Relaxed crystal structures

La5Ni2 (C2/c), relaxed in r2SCAN:
{"group": "C2/c", "cell": {"a": 17.305, "b": 6.722, "c": 7.054, "beta": 95.85}, "sites": [["La", "8f", 0.0934, 0.107, 0.4211], ["La", "8f", 0.2134, 0.5683, 0.3308], ["La", "4e", 0, 0.5669, 0.25], ["Ni", "8f", 0.1066, 0.3016, 0.0782]]}

NiSi5 (P-3m1), relaxed in r2SCAN:
{"group": "P-3m1", "cell": {"a": 3.831, "c": 16.223}, "sites": [["Ni", "2d", "1/3", "2/3", 0.0857], ["Si", "2d", "1/3", "2/3", 0.9435], ["Si", "2c", 0, 0, 0.1367], ["Si", "2c", 0, 0, 0.2817], ["Si", "2d", "1/3", "2/3", 0.3305], ["Si", "2d", "1/3", "2/3", 0.4756]]}
